Relaxed structures from a DFT study of Fe on Al's site at the coherent twin boundary on (111) in Al3Sc (Pm-3m)

They can include metastable forms and reference structures, such as a clean host or a free molecule. Learned potentials proposed many of the starting structures, and made any amorphous part.

A guest at one site (Al125FeSc42, net moment 2.2 μB), relaxed in r2SCAN:
168
Lattice="8.6692 -5.0052 0 0 10.0104 0 0 0 32.9508" pbc="T T T"
Sc 5.785 -3.338 1.237
Al 1.449 -0.831 1.243
Al 4.339 -0.829 1.242
Al 7.219 -0.823 1.234
Al 0.005 1.671 1.243
Sc 2.882 1.664 1.215
Al 1.452 4.172 1.242
Al 7.237 4.178 1.232
Sc 0.002 6.679 1.237
Al 2.897 6.664 1.234
Al 5.744 1.706 1.314
Al 4.35 4.121 1.314
Al 7.23 -2.519 3.594
Sc 0 0 3.602
Sc 5.792 -0.024 3.603
Al 8.668 0.003 3.595
Al 2.928 0.083 3.602
Al 1.535 2.494 3.602
Fe 4.338 2.504 3.592
Al 7.132 2.51 3.587
Al 5.739 4.922 3.587
Sc 2.875 5.029 3.603
Al 1.434 7.52 3.594
Al 4.336 7.505 3.595
Al 5.773 -1.662 5.949
Al 7.218 0.832 5.941
Al 4.319 0.885 5.87
Al 2.926 3.298 5.87
Al 8.662 3.331 5.937
Al 1.447 5.83 5.949
Al 4.33 5.835 5.941
Al 7.216 5.837 5.937
Sc 8.668 -1.674 5.958
Al 1.43 0.826 5.951
Sc 5.783 3.339 5.986
Sc 2.884 8.344 5.958
Al 8.665 -3.421 8.286
Al 4.403 -0.789 8.277
Al 7.149 -0.799 8.29
Al 5.771 1.576 8.279
Sc 2.886 1.666 8.28
Sc 8.663 1.663 8.286
Al 1.518 4.207 8.277
Al 4.25 4.21 8.279
Al 7.297 4.213 8.288
Al 2.883 6.591 8.29
Sc 5.771 6.671 8.286
Al 1.37 9.214 8.286
Al 5.776 -1.672 10.629
Sc 8.667 -1.67 10.617
Al 1.443 0.833 10.628
Al 4.332 0.832 10.626
Al 7.221 0.833 10.63
Al 2.887 3.335 10.626
Sc 5.776 3.335 10.61
Al 8.666 3.334 10.63
Al 1.44 5.838 10.629
Al 4.332 5.837 10.63
Al 7.221 5.838 10.63
Sc 2.887 8.34 10.617
Al 7.22 -2.505 12.984
Al 2.887 0.001 12.984
Sc 5.777 -0.002 12.977
Al 8.666 0.001 12.984
Al 1.444 2.5 12.984
Al 4.331 2.5 12.982
Al 7.222 2.501 12.983
Sc 2.887 5.003 12.977
Al 5.777 5.004 12.983
Sc 8.667 5.004 12.977
Al 1.44 7.505 12.984
Al 4.334 7.505 12.984
Al 8.668 -3.339 15.347
Al 4.334 -0.835 15.347
Al 7.221 -0.834 15.347
Sc 2.888 1.667 15.349
Al 5.777 1.667 15.345
Sc 8.667 1.668 15.349
Al 1.444 4.171 15.347
Al 4.332 4.17 15.345
Al 7.224 4.171 15.346
Al 2.888 6.671 15.347
Sc 5.778 6.672 15.349
Al 1.442 9.176 15.347
Sc 2.889 -1.669 17.706
Al 5.779 -1.667 17.708
Al 1.443 0.833 17.708
Al 4.335 0.833 17.709
Al 7.223 0.833 17.708
Sc -0.001 3.336 17.706
Al 2.889 3.338 17.709
Sc 5.779 3.336 17.705
Al 8.668 3.338 17.708
Al 1.445 5.838 17.708
Al 4.333 5.838 17.708
Al 7.225 5.838 17.708
Al 4.334 -2.502 20.07
Al 7.227 -2.502 20.07
Sc 0.001 0 20.078
Al 2.89 -0.001 20.07
Sc 5.78 0 20.078
Al 1.444 2.504 20.07
Al 4.337 2.504 20.07
Al 7.223 2.504 20.07
Al 0 5.004 20.07
Sc 2.89 5.006 20.078
Al 5.78 5.004 20.07
Al 1.447 7.509 20.07
Sc 5.781 -3.336 22.44
Al 1.448 -0.834 22.424
Al 4.335 -0.834 22.424
Al 7.227 -0.834 22.424
Al 0.002 1.671 22.424
Sc 2.891 1.669 22.44
Al 5.781 1.671 22.424
Al 1.445 4.171 22.424
Al 4.338 4.171 22.424
Al 7.225 4.171 22.424
Sc 0.002 6.674 22.44
Al 2.891 6.676 22.424
Al 7.299 -4.212 24.77
Sc 2.892 -1.667 24.77
Al 5.782 -1.583 24.77
Al 1.375 0.794 24.769
Al 4.41 0.794 24.77
Al 7.154 0.794 24.77
Sc 0.002 3.338 24.77
Sc 5.781 3.338 24.769
Al 2.892 3.422 24.77
Al 1.52 5.799 24.77
Al 4.264 5.799 24.77
Al 0.002 8.427 24.77
Sc 5.783 -3.335 27.098
Al 1.45 -0.833 27.114
Al 4.336 -0.833 27.116
Al 7.228 -0.833 27.116
Al 0.003 1.672 27.114
Sc 2.892 1.67 27.099
Al 5.782 1.672 27.117
Al 1.446 4.172 27.116
Al 4.339 4.171 27.117
Al 7.226 4.172 27.116
Sc 0.003 6.676 27.098
Al 2.893 6.676 27.116
Al 4.338 -2.502 29.471
Al 7.229 -2.499 29.468
Sc 0.004 0.002 29.457
Al 2.894 0 29.47
Sc 5.783 0.003 29.463
Al 1.447 2.506 29.47
Al 4.34 2.506 29.47
Al 7.226 2.506 29.47
Al 0.003 5.008 29.471
Sc 2.894 5.007 29.463
Al 5.783 5.005 29.47
Al 1.45 7.51 29.468
Al 7.229 -4.17 31.83
Sc 2.897 -1.668 31.833
Al 5.784 -1.67 31.828
Al 1.445 0.834 31.824
Al 4.345 0.837 31.836
Al 7.219 0.84 31.84
Sc 0.004 3.343 31.833
Al 2.897 3.344 31.836
Sc 5.783 3.339 31.835
Al 1.446 5.844 31.828
Al 4.337 5.832 31.84
Al 0.004 8.346 31.83

A guest at one site (Al125FeSc42, net moment 2.1 μB), relaxed in r2SCAN:
168
Lattice="8.6692 -5.0052 0 0 10.0104 0 0 0 32.9508" pbc="T T T"
Sc 5.777 -3.335 1.237
Al 8.668 -3.334 1.241
Al 1.442 -0.833 1.238
Al 4.332 -0.834 1.241
Al 7.222 -0.832 1.238
Sc 2.887 1.67 1.237
Al 5.777 1.668 1.237
Sc 8.668 1.669 1.231
Al 1.444 4.172 1.24
Al 4.332 4.172 1.237
Al 7.224 4.173 1.237
Al 2.888 6.674 1.24
Sc 8.666 -5.003 3.607
Al 7.227 -2.497 3.599
Al 2.886 -0.005 3.599
Sc 5.776 0.001 3.607
Al 1.452 2.506 3.611
Al 4.324 2.501 3.601
Al 7.23 2.499 3.591
Al 0.001 5.007 3.6
Sc 2.89 5.005 3.604
Al 5.775 5.015 3.601
Al 1.444 7.506 3.6
Al 4.336 7.5 3.611
Al 7.222 -4.166 5.949
Al 5.776 -1.673 5.945
Al 1.447 0.84 5.945
Al 4.329 0.834 5.949
Sc 5.788 3.332 5.934
Al 1.447 5.838 5.946
Al 7.224 0.837 5.958
Sc 0.005 3.344 5.983
Al 8.666 3.336 5.958
Al 2.932 3.368 6.017
Al 4.328 5.787 6.017
Sc 2.886 8.334 5.983
Al 8.66 -3.431 8.292
Sc 5.793 -3.308 8.292
Al 4.412 -0.779 8.292
Al 7.15 -0.767 8.292
Sc 2.872 1.642 8.292
Al 5.744 1.669 8.292
Al 1.635 4.208 8.292
Fe 4.365 4.153 8.292
Al 7.206 4.202 8.292
Al 2.952 6.491 8.292
Sc 0.029 6.657 8.292
Al 1.349 9.207 8.292
Al 7.222 -4.166 10.634
Al 5.776 -1.673 10.638
Al 1.447 0.84 10.638
Al 4.329 0.834 10.634
Al 7.224 0.837 10.626
Sc 0.005 3.344 10.6
Sc 5.788 3.332 10.649
Al 8.666 3.336 10.626
Al 2.932 3.368 10.566
Al 1.447 5.838 10.637
Al 4.328 5.787 10.566
Sc 2.886 8.334 10.6
Sc 8.666 -5.003 12.976
Al 7.227 -2.497 12.984
Al 2.886 -0.005 12.984
Sc 5.776 0.001 12.976
Al 1.452 2.506 12.972
Al 4.324 2.501 12.982
Al 7.23 2.499 12.992
Al 0.001 5.007 12.983
Sc 2.89 5.005 12.979
Al 5.775 5.015 12.982
Al 1.444 7.506 12.983
Al 4.336 7.5 12.972
Sc 5.777 -3.335 15.347
Al 8.668 -3.334 15.342
Al 1.442 -0.833 15.345
Al 4.332 -0.834 15.342
Al 7.222 -0.832 15.345
Sc 2.887 1.67 15.347
Al 5.777 1.668 15.346
Al 1.444 4.172 15.343
Al 4.332 4.172 15.346
Al 7.224 4.173 15.346
Al 2.888 6.674 15.343
Sc 8.668 1.669 15.353
Al 7.223 -4.17 17.706
Sc 2.887 -1.667 17.705
Al 5.777 -1.667 17.706
Sc 8.667 -1.667 17.705
Al 1.442 0.835 17.706
Al 4.333 0.835 17.706
Al 7.221 0.835 17.708
Al 2.888 3.339 17.706
Sc 5.778 3.338 17.707
Al 8.667 3.339 17.708
Al 1.444 5.84 17.707
Al 4.332 5.839 17.706
Sc 8.667 -5.004 20.076
Al 4.331 -2.501 20.068
Al 7.224 -2.501 20.068
Al 2.888 0 20.068
Sc 5.777 0.001 20.076
Al 8.667 0 20.068
Al 1.441 2.504 20.068
Al 4.334 2.504 20.068
Al 7.221 2.505 20.069
Sc 2.888 5.006 20.076
Al 5.778 5.005 20.068
Al 1.444 7.509 20.068
Sc 5.778 -3.336 22.437
Al 8.667 -3.334 22.421
Al 1.444 -0.834 22.421
Al 4.331 -0.834 22.421
Al 7.224 -0.834 22.421
Sc 2.888 1.67 22.437
Al 5.778 1.671 22.421
Sc 8.668 1.669 22.437
Al 1.442 4.171 22.421
Al 4.334 4.171 22.421
Al 7.221 4.171 22.421
Al 2.888 6.676 22.421
Al 7.295 -4.212 24.767
Sc 2.888 -1.668 24.767
Sc 8.668 -1.667 24.767
Al 5.778 -1.584 24.767
Al 1.371 0.794 24.767
Al 4.405 0.794 24.767
Al 7.15 0.793 24.767
Sc 5.778 3.338 24.767
Al 2.888 3.421 24.767
Al 8.668 3.421 24.767
Al 1.516 5.798 24.767
Al 4.261 5.799 24.767
Sc 5.778 -3.336 27.097
Al 8.667 -3.334 27.113
Al 1.444 -0.834 27.112
Al 4.331 -0.834 27.113
Al 7.224 -0.834 27.112
Sc 2.888 1.67 27.097
Al 5.778 1.671 27.113
Sc 8.668 1.669 27.096
Al 1.442 4.171 27.113
Al 4.334 4.171 27.113
Al 7.221 4.171 27.113
Al 2.888 6.676 27.113
Sc 8.667 -5.004 29.458
Al 4.331 -2.501 29.466
Al 7.224 -2.501 29.466
Al 2.888 0 29.466
Sc 5.777 0.001 29.458
Al 8.667 0 29.466
Al 1.441 2.504 29.466
Al 4.334 2.504 29.466
Al 7.221 2.505 29.465
Sc 2.888 5.006 29.458
Al 5.778 5.005 29.466
Al 1.444 7.509 29.466
Al 7.223 -4.17 31.828
Sc 2.887 -1.667 31.829
Al 5.777 -1.667 31.828
Sc 8.667 -1.667 31.829
Al 1.442 0.835 31.828
Al 4.333 0.835 31.828
Al 7.221 0.835 31.826
Al 2.888 3.339 31.828
Sc 5.778 3.338 31.827
Al 8.667 3.339 31.826
Al 1.444 5.84 31.827
Al 4.332 5.839 31.828

A guest at one site (Al125FeSc42, net moment 2.4 μB), relaxed in r2SCAN:
168
Lattice="8.6692 -5.0052 0 0 10.0104 0 0 0 32.9508" pbc="T T T"
Sc 5.782 -3.331 1.234
Al 1.452 -0.832 1.244
Al 4.33 -0.829 1.248
Al 7.222 -0.829 1.237
Al 0.006 1.673 1.244
Sc 2.891 1.669 1.241
Al 5.782 1.669 1.238
Al 1.447 4.164 1.248
Al 4.337 4.172 1.238
Al 7.226 4.172 1.234
Sc 0.006 6.673 1.234
Al 2.893 6.669 1.237
Al 4.332 -2.496 3.592
Al 7.227 -2.503 3.6
Sc 5.779 0.005 3.607
Al 4.345 2.509 3.589
Al 7.231 2.505 3.601
Al 0.005 5 3.592
Sc 2.894 5.002 3.607
Al 5.785 5.01 3.601
Sc 8.662 5.001 3.581
Al 1.446 7.511 3.6
Al 2.852 0.037 3.672
Al 1.458 2.452 3.672
Al 5.779 -1.67 5.945
Al 4.244 0.841 5.937
Al 7.216 0.849 5.946
Al 2.85 3.255 5.937
Al 1.443 5.84 5.945
Al 4.343 5.825 5.946
Al 7.315 -4.179 5.956
Sc 8.655 -1.644 5.965
Fe 1.439 0.831 5.96
Sc 5.78 3.337 5.962
Sc 2.903 8.318 5.965
Al 0.038 8.425 5.956
Al 1.383 -0.76 8.225
Al 0.034 1.578 8.225
Al 4.404 -0.792 8.286
Al 7.149 -0.795 8.292
Al 5.773 1.587 8.282
Sc 2.892 1.67 8.305
Sc 8.664 1.671 8.284
Al 1.516 4.21 8.286
Al 4.261 4.206 8.282
Al 7.283 4.205 8.296
Al 2.886 6.589 8.292
Sc 5.779 6.668 8.284
Sc 2.885 -1.666 10.611
Al 5.779 -1.673 10.627
Al 1.435 0.829 10.622
Al 4.332 0.833 10.634
Al 7.223 0.832 10.629
Sc 0 3.331 10.611
Al 2.887 3.335 10.634
Sc 5.775 3.334 10.626
Al 8.668 3.343 10.617
Al 1.44 5.841 10.627
Al 4.332 5.839 10.629
Al 7.229 5.835 10.617
Al 7.222 -2.505 12.984
Al 2.887 0 12.983
Sc 5.778 -0.002 12.978
Al 8.667 -0.001 12.984
Al 1.443 2.5 12.983
Al 4.333 2.501 12.989
Al 7.225 2.5 12.985
Sc 2.887 5.005 12.978
Al 5.778 5.007 12.985
Sc 8.666 5.003 12.974
Al 1.442 7.507 12.984
Al 4.333 7.506 12.984
Al 8.668 -3.339 15.345
Al 4.333 -0.835 15.346
Al 7.222 -0.835 15.346
Sc 2.888 1.667 15.35
Al 5.778 1.666 15.346
Sc 8.668 1.667 15.349
Al 1.444 4.17 15.346
Al 4.332 4.171 15.346
Al 7.224 4.171 15.346
Al 2.888 6.672 15.346
Sc 5.778 6.673 15.349
Al 1.443 9.176 15.345
Al 5.778 -1.668 17.707
Sc 8.668 -1.669 17.705
Al 1.443 0.833 17.708
Al 4.334 0.833 17.708
Al 7.222 0.833 17.708
Al 2.888 3.337 17.708
Sc 5.778 3.336 17.706
Al 8.668 3.338 17.707
Al 1.445 5.838 17.707
Al 4.332 5.838 17.708
Al 7.224 5.838 17.707
Sc 2.889 8.341 17.705
Al 4.332 -2.502 20.069
Al 7.225 -2.502 20.069
Al 2.889 -0.002 20.069
Sc 5.779 -0.001 20.077
Al 1.443 2.503 20.069
Al 4.335 2.503 20.069
Al 7.222 2.503 20.069
Al -0.001 5.002 20.069
Sc 2.889 5.005 20.077
Al 5.779 5.003 20.069
Sc 8.668 5.005 20.077
Al 1.445 7.508 20.069
Sc 5.779 -3.337 22.439
Al 1.446 -0.835 22.422
Al 4.333 -0.835 22.422
Al 7.226 -0.836 22.422
Al 0 1.67 22.422
Sc 2.889 1.668 22.439
Al 5.779 1.67 22.422
Al 1.443 4.17 22.422
Al 4.336 4.17 22.422
Al 7.223 4.17 22.422
Sc -0.001 6.673 22.439
Al 2.889 6.675 22.422
Al 7.298 -4.213 24.768
Sc 2.891 -1.668 24.768
Al 5.78 -1.585 24.768
Al 1.373 0.792 24.768
Al 4.407 0.792 24.768
Al 7.152 0.793 24.768
Sc 0.001 3.337 24.768
Sc 5.779 3.337 24.768
Al 2.89 3.42 24.768
Al 1.518 5.798 24.768
Al 4.263 5.798 24.768
Al 0 8.426 24.768
Sc 5.781 -3.336 27.098
Al 1.447 -0.834 27.114
Al 4.334 -0.834 27.114
Al 7.227 -0.835 27.114
Al 0.001 1.67 27.114
Sc 2.891 1.669 27.098
Al 5.781 1.671 27.114
Al 1.445 4.171 27.114
Al 4.338 4.171 27.114
Al 7.225 4.171 27.113
Sc 0.001 6.675 27.098
Al 2.891 6.676 27.114
Al 4.335 -2.5 29.467
Al 7.227 -2.501 29.468
Sc 0.002 0.001 29.458
Al 2.891 0 29.469
Sc 5.781 0.002 29.459
Al 1.445 2.504 29.469
Al 4.337 2.504 29.468
Al 7.225 2.505 29.466
Al 0.002 5.004 29.467
Sc 2.892 5.006 29.459
Al 5.782 5.005 29.466
Al 1.448 7.509 29.468
Al 7.228 -4.169 31.828
Sc 2.893 -1.667 31.832
Al 5.781 -1.663 31.83
Al 1.447 0.836 31.83
Al 4.337 0.836 31.83
Al 7.226 0.835 31.827
Sc 0.003 3.339 31.832
Al 2.892 3.339 31.83
Sc 5.782 3.338 31.827
Al 1.45 5.838 31.83
Al 4.337 5.841 31.827
Al 0.003 8.344 31.828

A guest at one site (Al125FeSc42, net moment 2.3 μB), relaxed in r2SCAN:
168
Lattice="8.6692 -5.0052 0 0 10.0104 0 0 0 32.9508" pbc="T T T"
Al 8.629 -3.421 1.224
Sc 5.765 -3.313 1.231
Al 4.328 -0.819 1.233
Al 7.223 -0.834 1.234
Sc 2.89 1.668 1.232
Al 5.818 1.75 1.244
Al 1.455 4.157 1.233
Al 4.425 4.164 1.244
Fe 7.223 4.17 1.232
Sc 0.013 6.649 1.231
Al 2.889 6.672 1.234
Al 1.351 9.183 1.224
Al 7.211 2.552 3.516
Al 5.815 4.969 3.516
Al 7.219 -2.509 3.587
Sc 0.008 0.005 3.619
Al 2.884 -0.002 3.585
Sc 5.773 0.001 3.597
Al 8.662 0.009 3.595
Al 1.44 2.499 3.585
Al 4.319 2.494 3.597
Sc 2.888 4.999 3.597
Al 1.437 7.506 3.587
Al 4.339 7.497 3.595
Al 5.774 -1.668 5.944
Al 1.444 0.834 5.947
Al 4.328 0.833 5.942
Al 7.222 0.842 5.932
Al 2.886 3.332 5.942
Al 8.662 3.33 5.936
Al 1.443 5.835 5.944
Al 4.341 5.834 5.932
Al 7.214 5.836 5.936
Sc 8.662 -1.669 5.957
Sc 5.776 3.335 5.953
Sc 2.885 8.336 5.957
Al 8.665 -3.423 8.286
Al 4.403 -0.795 8.287
Al 7.149 -0.793 8.285
Al 5.776 1.585 8.285
Sc 2.886 1.666 8.292
Sc 8.665 1.667 8.285
Al 1.513 4.211 8.287
Al 4.261 4.209 8.285
Al 7.291 4.21 8.285
Al 2.888 6.587 8.285
Sc 5.776 6.67 8.285
Al 1.368 9.215 8.286
Al 5.777 -1.671 10.631
Sc 8.667 -1.67 10.616
Al 1.443 0.833 10.633
Al 4.332 0.833 10.633
Al 7.223 0.833 10.632
Al 2.888 3.335 10.633
Sc 5.777 3.335 10.617
Al 8.666 3.335 10.632
Al 1.442 5.839 10.631
Al 4.333 5.839 10.632
Al 7.221 5.838 10.632
Sc 2.887 8.341 10.616
Al 7.221 -2.504 12.986
Al 2.889 0.001 12.986
Sc 5.779 -0.001 12.978
Al 8.668 0.001 12.985
Al 1.445 2.501 12.986
Al 4.332 2.501 12.986
Al 7.224 2.501 12.986
Sc 2.889 5.005 12.978
Al 5.778 5.006 12.986
Sc 8.668 5.004 12.979
Al 1.442 7.506 12.986
Al 4.335 7.506 12.985
Al 1.444 -0.834 15.348
Al 4.336 -0.833 15.348
Al 7.223 -0.834 15.348
Al 0 1.667 15.348
Al 5.78 1.667 15.348
Al 1.446 4.172 15.348
Al 4.333 4.172 15.348
Al 7.225 4.171 15.348
Al 2.889 6.673 15.348
Sc 5.78 -3.337 15.351
Sc 2.889 1.668 15.351
Sc 0 6.674 15.351
Al 7.226 -4.171 17.71
Sc 2.89 -1.668 17.707
Al 5.78 -1.667 17.71
Al 1.444 0.834 17.71
Al 4.336 0.834 17.71
Al 7.224 0.834 17.71
Sc 0.001 3.337 17.707
Al 2.89 3.339 17.71
Sc 5.78 3.337 17.708
Al 1.447 5.839 17.71
Al 4.334 5.839 17.71
Al 0.001 8.343 17.71
Al 4.334 -2.501 20.072
Al 7.227 -2.501 20.072
Sc 0.001 0.001 20.08
Al 2.891 -0.001 20.072
Sc 5.781 0.001 20.08
Al 1.445 2.504 20.072
Al 4.337 2.504 20.072
Al 7.224 2.504 20.072
Al 0.001 5.004 20.072
Sc 2.891 5.006 20.08
Al 5.781 5.004 20.072
Al 1.447 7.509 20.072
Sc 5.781 -3.336 22.442
Al 1.448 -0.834 22.425
Al 4.335 -0.834 22.424
Al 7.227 -0.834 22.425
Al 0.001 1.671 22.425
Sc 2.891 1.669 22.442
Al 5.781 1.671 22.425
Al 1.445 4.171 22.424
Al 4.337 4.171 22.425
Al 7.224 4.171 22.426
Sc 0.002 6.674 22.442
Al 2.892 6.676 22.425
Al 7.299 -4.211 24.773
Sc 2.892 -1.666 24.769
Al 5.782 -1.584 24.772
Al 1.374 0.794 24.771
Al 4.41 0.794 24.77
Al 7.155 0.793 24.772
Sc 0.003 3.338 24.769
Sc 5.782 3.338 24.769
Al 2.893 3.423 24.77
Al 1.519 5.8 24.772
Al 4.265 5.8 24.772
Al 0.002 8.427 24.773
Sc 5.784 -3.335 27.103
Al 1.45 -0.833 27.118
Al 4.337 -0.834 27.116
Al 7.231 -0.836 27.118
Al 0.003 1.672 27.118
Sc 2.893 1.67 27.096
Al 5.783 1.671 27.116
Al 1.446 4.173 27.116
Al 4.339 4.173 27.116
Al 7.226 4.172 27.117
Sc 0.004 6.676 27.103
Al 2.892 6.68 27.118
Al 4.333 -2.496 29.467
Al 7.228 -2.509 29.479
Sc 0.003 0.001 29.465
Al 2.893 0.001 29.469
Sc 5.786 0 29.462
Al 1.447 2.505 29.469
Al 4.336 2.503 29.465
Al 7.232 2.506 29.476
Al 0.005 5 29.467
Sc 2.894 5.011 29.462
Al 5.786 5.01 29.476
Al 1.442 7.514 29.479
Sc 2.89 -1.663 31.831
Al 5.786 -1.674 31.824
Al 1.457 0.841 31.82
Al 4.341 0.837 31.833
Al 7.227 0.838 31.831
Sc 0.005 3.335 31.831
Al 2.895 3.341 31.833
Sc 5.772 3.333 31.81
Al 1.443 5.848 31.824
Al 4.34 5.84 31.831
Al 8.634 3.374 31.903
Al 7.239 5.79 31.903
